Relaxed structures from a DFT study of the reaction Cl* + H* → HCl(g) (recombinative desorption) at an atom of a step's edge and a top atom bonded to it (C-Cl and Si-H) on otherwise H-covered 4H-SiC(0001) with bilayer steps

They can include metastable forms and reference structures, such as a clean host or a free molecule. Learned potentials proposed many of the starting structures, and made any amorphous part.

A slab (C80ClH63Si80), relaxed in r2SCAN+rVV10 with the first 96 atoms held:
224
Lattice="12.2996 0 0 0 21.3035 0 0 0 22.5" pbc="T T F"
H 0 1.775 6
H 3.075 1.775 6
H 6.15 1.775 6
H 9.225 1.775 6
H 1.537 4.438 6
H 4.612 4.438 6
H 7.687 4.438 6
H 10.762 4.438 6
H 0 7.101 6
H 3.075 7.101 6
H 6.15 7.101 6
H 9.225 7.101 6
H 1.537 9.764 6
H 4.612 9.764 6
H 7.687 9.764 6
H 10.762 9.764 6
H 0 12.427 6
H 3.075 12.427 6
H 6.15 12.427 6
H 9.225 12.427 6
H 1.537 15.09 6
H 4.612 15.09 6
H 7.687 15.09 6
H 10.762 15.09 6
H 0 17.753 6
H 3.075 17.753 6
H 6.15 17.753 6
H 9.225 17.753 6
H 1.537 20.416 6
H 4.612 20.416 6
H 7.687 20.416 6
H 10.762 20.416 6
C 0 1.775 7.08
C 3.075 1.775 7.08
C 6.15 1.775 7.08
C 9.225 1.775 7.08
C 1.537 4.438 7.08
C 4.612 4.438 7.08
C 7.687 4.438 7.08
C 10.762 4.438 7.08
C 0 7.101 7.08
C 3.075 7.101 7.08
C 6.15 7.101 7.08
C 9.225 7.101 7.08
C 1.537 9.764 7.08
C 4.612 9.764 7.08
C 7.687 9.764 7.08
C 10.762 9.764 7.08
C 0 12.427 7.08
C 3.075 12.427 7.08
C 6.15 12.427 7.08
C 9.225 12.427 7.08
C 1.537 15.09 7.08
C 4.612 15.09 7.08
C 7.687 15.09 7.08
C 10.762 15.09 7.08
C 0 17.753 7.08
C 3.075 17.753 7.08
C 6.15 17.753 7.08
C 9.225 17.753 7.08
C 1.537 20.416 7.08
C 4.612 20.416 7.08
C 7.687 20.416 7.08
C 10.762 20.416 7.08
Si 0 0 7.707
Si 3.075 0 7.707
Si 6.15 0 7.707
Si 9.225 0 7.707
Si 1.537 2.663 7.707
Si 4.612 2.663 7.707
Si 7.687 2.663 7.707
Si 10.762 2.663 7.707
Si 0 5.326 7.707
Si 3.075 5.326 7.707
Si 6.15 5.326 7.707
Si 9.225 5.326 7.707
Si 1.537 7.989 7.707
Si 4.612 7.989 7.707
Si 7.687 7.989 7.707
Si 10.762 7.989 7.707
Si 0 10.652 7.707
Si 3.075 10.652 7.707
Si 6.15 10.652 7.707
Si 9.225 10.652 7.707
Si 1.537 13.315 7.707
Si 4.612 13.315 7.707
Si 7.687 13.315 7.707
Si 10.762 13.315 7.707
Si 0 15.978 7.707
Si 3.075 15.978 7.707
Si 6.15 15.978 7.707
Si 9.225 15.978 7.707
Si 1.537 18.641 7.707
Si 4.612 18.641 7.707
Si 7.687 18.641 7.707
Si 10.762 18.641 7.707
C 0 0.004 9.545
C 3.075 0.004 9.546
C 6.15 0.004 9.546
C 9.225 0.004 9.545
C 1.538 2.646 9.578
C 4.612 2.645 9.578
C 7.687 2.646 9.578
C 10.762 2.647 9.578
C 0 5.295 9.601
C 3.076 5.293 9.599
C 6.149 5.293 9.599
C 9.225 5.295 9.601
C 1.538 7.967 9.604
C 4.612 7.976 9.619
C 7.686 7.967 9.604
C 10.762 7.967 9.603
C 0.002 10.643 9.612
C 9.223 10.643 9.612
C 3.074 10.653 9.622
C 6.151 10.653 9.622
C 1.527 13.328 9.578
C 4.612 13.323 9.598
C 7.698 13.328 9.578
C 10.762 13.32 9.595
C 3.074 15.995 9.6
C 6.151 15.995 9.6
C 9.226 15.997 9.599
C 12.298 15.997 9.599
C 1.537 18.676 9.649
C 4.612 18.675 9.649
C 7.688 18.676 9.649
C 10.762 18.677 9.649
Si 0 1.753 10.172
Si 3.075 1.752 10.172
Si 6.15 1.752 10.172
Si 9.225 1.753 10.172
Si 1.537 4.396 10.228
Si 4.612 4.395 10.228
Si 7.688 4.396 10.228
Si 10.762 4.397 10.23
Si 0 7.064 10.234
Si 3.072 7.06 10.233
Si 6.152 7.06 10.233
Si 9.225 7.064 10.234
Si 10.762 9.744 10.245
Si 0.001 12.431 10.204
Si 3.058 12.45 10.206
Si 6.166 12.45 10.206
Si 9.223 12.431 10.204
Si 1.534 15.101 10.21
Si 4.612 15.102 10.216
Si 7.69 15.101 10.21
Si 10.762 15.101 10.214
Si -0.001 17.772 10.244
Si 3.074 17.77 10.244
Si 6.15 17.771 10.244
Si 9.225 17.772 10.244
Si 1.539 9.743 10.252
Si 7.686 9.743 10.252
Si 4.612 9.765 10.255
Si 1.537 20.493 10.256
Si 4.612 20.493 10.256
Si 7.688 20.493 10.256
Si 10.762 20.494 10.255
H 0.01 12.467 11.695
H 2.974 12.54 11.679
H 6.251 12.539 11.679
H 9.214 12.467 11.695
H 1.534 15.084 11.7
H 4.613 15.098 11.706
H 7.691 15.085 11.7
H 10.762 15.093 11.704
H 0 17.737 11.736
H 3.074 17.736 11.736
H 6.151 17.736 11.736
H 9.225 17.737 11.736
C -0.001 1.58 12.047
C 3.074 1.579 12.047
C 6.15 1.58 12.047
C 9.226 1.58 12.047
C 1.535 4.28 12.115
C 4.612 4.279 12.115
C 7.69 4.281 12.115
C 10.762 4.287 12.117
C -0.001 6.985 12.121
C 3.07 6.961 12.116
C 6.155 6.962 12.116
C 9.226 6.985 12.121
C 1.544 9.621 12.129
C 7.681 9.621 12.129
C 10.762 9.631 12.121
C 4.612 9.575 12.161
Si 1.537 0.512 12.345
Si 4.612 0.512 12.346
Si 7.688 0.512 12.346
Si 10.762 0.511 12.345
H 10.762 10.644 12.547
H 1.562 10.63 12.565
H 7.663 10.63 12.565
Si 3.074 3.352 12.718
Si 6.151 3.352 12.718
Si 9.227 3.353 12.718
Si 12.298 3.353 12.718
Si 1.53 6.066 12.733
Si 4.612 6.065 12.733
Si 7.694 6.066 12.733
Si 10.762 6.078 12.734
Si 3.052 8.716 12.769
Si 6.173 8.716 12.769
Si 9.227 8.762 12.754
Si 12.298 8.762 12.754
Cl 4.612 11.117 13.157
H 1.537 21.194 13.697
H 4.612 21.194 13.697
H 7.688 21.195 13.697
H 10.763 21.192 13.696
H -0.001 3.344 14.209
H 3.074 3.345 14.208
H 6.151 3.345 14.208
H 9.225 3.344 14.209
H 1.535 6.079 14.224
H 4.613 6.083 14.223
H 7.69 6.08 14.224
H 10.762 6.086 14.226
H 9.23 8.762 14.244
H 12.295 8.762 14.244
H 3.076 8.716 14.254
H 6.149 8.716 14.255
